Relaxed crystal structures

TmCuIn (P-62m), relaxed in r2SCAN:
{"group": "P-62m", "cell": {"a": 7.326, "c": 3.906}, "sites": [["Tm", "3g", 0.59, 0, 0.5], ["In", "3f", 0.2556, 0, 0], ["Cu", "1b", 0, 0, 0.5], ["Cu", "2c", "1/3", "2/3", 0]]}

Tm3Cu3In3N (P-6), relaxed in r2SCAN:
{"group": "P-6", "cell": {"a": 7.246, "c": 4.141}, "sites": [["Tm", "3k", 0.5858, -0.0063, 0.5], ["In", "3j", 0.2519, 0.0122, 0], ["Cu", "1b", 0, 0, 0.5], ["Cu", "1c", "1/3", "2/3", 0], ["Cu", "1e", "2/3", "1/3", 0], ["N", "1d", "1/3", "2/3", 0.5]]}

Tm3Ni2In4 (P-6), relaxed in r2SCAN:
{"group": "P-6", "cell": {"a": 7.644, "c": 3.709}, "sites": [["Tm", "3k", 0.2964, 0.2454, 0.5], ["In", "3j", 0.0847, 0.4169, 0], ["In", "1e", "2/3", "1/3", 0], ["Ni", "1a", 0, 0, 0], ["Ni", "1d", "1/3", "2/3", 0.5]]}

TmNi2In (Pmma), relaxed in r2SCAN:
{"group": "Pmma", "cell": {"a": 5.01, "b": 3.954, "c": 6.913}, "sites": [["Tm", "2f", 0.25, 0.5, 0.7377], ["Ni", "2a", 0, 0, 0], ["Ni", "2f", 0.25, 0.5, 0.1129], ["In", "2e", 0.25, 0, 0.3562]]}

TmIn2 (Cmmm), relaxed in r2SCAN:
{"group": "Cmmm", "cell": {"a": 14.018, "b": 4.529, "c": 4.614}, "sites": [["Tm", "4g", 0.3449, 0, 0], ["In", "4h", 0.1764, 0, 0.5], ["In", "2c", 0.5, 0, 0.5], ["In", "2a", 0, 0, 0]]}

TmZnIn (P63mc), relaxed in r2SCAN:
{"group": "P6_3mc", "cell": {"a": 4.577, "c": 7.184}, "sites": [["Tm", "2a", 0, 0, 0.25], ["Zn", "2b", "1/3", "2/3", 0.4403], ["In", "2b", "1/3", "2/3", 0.0264]]}

Tm2Ni4ZnIn (Pmm2), relaxed in PBEsol:
{"group": "Pmm2", "cell": {"a": 4.898, "b": 3.923, "c": 6.631}, "sites": [["Tm", "1b", 0, 0.5, 0.722], ["Tm", "1d", 0.5, 0.5, 0.2768], ["Ni", "2e", 0.252, 0, -0.0085], ["Ni", "1b", 0, 0.5, 0.1095], ["Ni", "1d", 0.5, 0.5, 0.8781], ["In", "1a", 0, 0, 0.36], ["Zn", "1c", 0.5, 0, 0.6512]]}

Tm2Ni4InAl (Pmm2), relaxed in PBEsol:
{"group": "Pmm2", "cell": {"a": 4.943, "b": 3.938, "c": 6.628}, "sites": [["Tm", "1b", 0, 0.5, 0.722], ["Tm", "1d", 0.5, 0.5, 0.2692], ["Ni", "2e", 0.2499, 0, -0.0103], ["Ni", "1b", 0, 0.5, 0.1098], ["Ni", "1d", 0.5, 0.5, 0.8676], ["In", "1a", 0, 0, 0.3593], ["Al", "1c", 0.5, 0, 0.6589]]}

Tm2Ni4InGa (Pmm2), relaxed in PBEsol:
{"group": "Pmm2", "cell": {"a": 4.936, "b": 3.928, "c": 6.604}, "sites": [["Tm", "1b", 0, 0.5, 0.72], ["Tm", "1d", 0.5, 0.5, 0.272], ["Ni", "2e", 0.2515, 0, -0.0103], ["Ni", "1b", 0, 0.5, 0.1084], ["Ni", "1d", 0.5, 0.5, 0.8655], ["In", "1a", 0, 0, 0.3557], ["Ga", "1c", 0.5, 0, 0.6526]]}

Tm2MgNi4In (Pmm2), relaxed in PBEsol:
{"group": "Pmm2", "cell": {"a": 4.98, "b": 3.902, "c": 6.913}, "sites": [["Tm", "1b", 0, 0.5, 0.735], ["Tm", "1d", 0.5, 0.5, 0.2531], ["Ni", "2e", 0.2492, 0, -0.0071], ["Ni", "1b", 0, 0.5, 0.1085], ["Ni", "1d", 0.5, 0.5, 0.8852], ["In", "1a", 0, 0, 0.3597], ["Mg", "1c", 0.5, 0, 0.6424]]}

Tm2Ni4InGa (Pmm2), relaxed in r2SCAN:
{"group": "Pmm2", "cell": {"a": 4.956, "b": 3.957, "c": 6.642}, "sites": [["Tm", "1b", 0, 0.5, 0.72], ["Tm", "1d", 0.5, 0.5, 0.2719], ["Ni", "2e", 0.2516, 0, -0.0103], ["Ni", "1b", 0, 0.5, 0.1083], ["Ni", "1d", 0.5, 0.5, 0.8649], ["In", "1a", 0, 0, 0.3539], ["Ga", "1c", 0.5, 0, 0.6551]]}

Tm3Ni2In4 (P-3m1), relaxed in r2SCAN:
{"group": "P-3m1", "cell": {"a": 4.597, "c": 10.49}, "sites": [["Tm", "1a", 0, 0, 0], ["Tm", "2c", 0, 0, 0.307], ["Ni", "2d", "1/3", "2/3", 0.1764], ["In", "2d", "1/3", "2/3", 0.4505], ["In", "2d", "1/3", "2/3", 0.8561]]}

Tm3Ni2In4 (P-62m), relaxed in r2SCAN:
{"group": "P-62m", "cell": {"a": 7.587, "c": 3.839}, "sites": [["Tm", "3g", 0.5951, 0, 0.5], ["In", "3f", 0.2882, 0, 0], ["In", "1b", 0, 0, 0.5], ["Ni", "2c", "1/3", "2/3", 0]]}
